Relaxed point defects in Al2CaPt3 (P6/mmm)

Each is one defect in a periodic cell, named by the atoms that it adds and removes. Nearby atoms may have rearranged, and its site needn't be the most stable one. Unless it was free, the lattice is the bulk crystal's, which may come from another functional.

One Pt vacancy (Al18Ca9Pt26), relaxed in r2SCAN:
53
Lattice="-8.3944 -4.8465 0 8.3944 -4.8465 0 0 0 11.6965" pbc="T T T"
Al -5.596 -6.457 0.068
Al -5.596 -3.236 0.068
Pt -1.399 -7.27 1.949
Pt 1.42 -7.243 1.949
Pt 4.176 -7.243 1.949
Pt -0.093 -4.847 1.949
Pt 5.689 -4.847 1.949
Pt -1.399 -2.423 1.949
Pt 1.42 -2.45 1.949
Pt 4.176 -2.45 1.949
Al -5.596 -6.457 3.831
Al -5.596 -3.236 3.831
Al -2.793 -8.065 3.91
Al -0.005 -6.474 3.91
Ca 2.798 -4.847 3.923
Al -0.005 -3.219 3.91
Al -2.793 -1.628 3.91
Ca -2.77 -4.847 3.971
Ca 8.366 -4.847 3.971
Pt -5.596 -4.847 5.712
Pt 1.409 -7.276 5.848
Pt 0.011 -4.847 5.849
Pt 5.585 -4.847 5.849
Pt -4.207 -2.429 5.848
Pt 1.409 -2.417 5.848
Pt 4.187 -2.417 5.848
Pt -1.399 -7.27 5.873
Pt -1.399 -2.423 5.873
Al 0.037 -6.47 7.798
Al 5.559 -6.47 7.798
Al -5.596 -6.357 7.798
Ca -2.755 -4.847 7.798
Ca 2.798 -4.847 7.798
Ca 8.351 -4.847 7.798
Al -5.596 -3.336 7.798
Al 0.037 -3.223 7.798
Al 5.559 -3.223 7.798
Pt -1.399 -7.27 9.723
Pt 1.409 -7.276 9.747
Pt 0.011 -4.847 9.746
Pt 5.585 -4.847 9.746
Pt -4.207 -2.429 9.747
Pt -1.399 -2.423 9.723
Pt 1.409 -2.417 9.747
Pt 4.187 -2.417 9.747
Pt -5.596 -4.847 9.884
Ca -2.77 -4.847 11.625
Ca 8.366 -4.847 11.625
Al -2.793 -8.065 11.685
Al -0.005 -6.474 11.685
Ca 2.798 -4.847 11.672
Al -0.005 -3.219 11.685
Al -2.793 -1.628 11.685
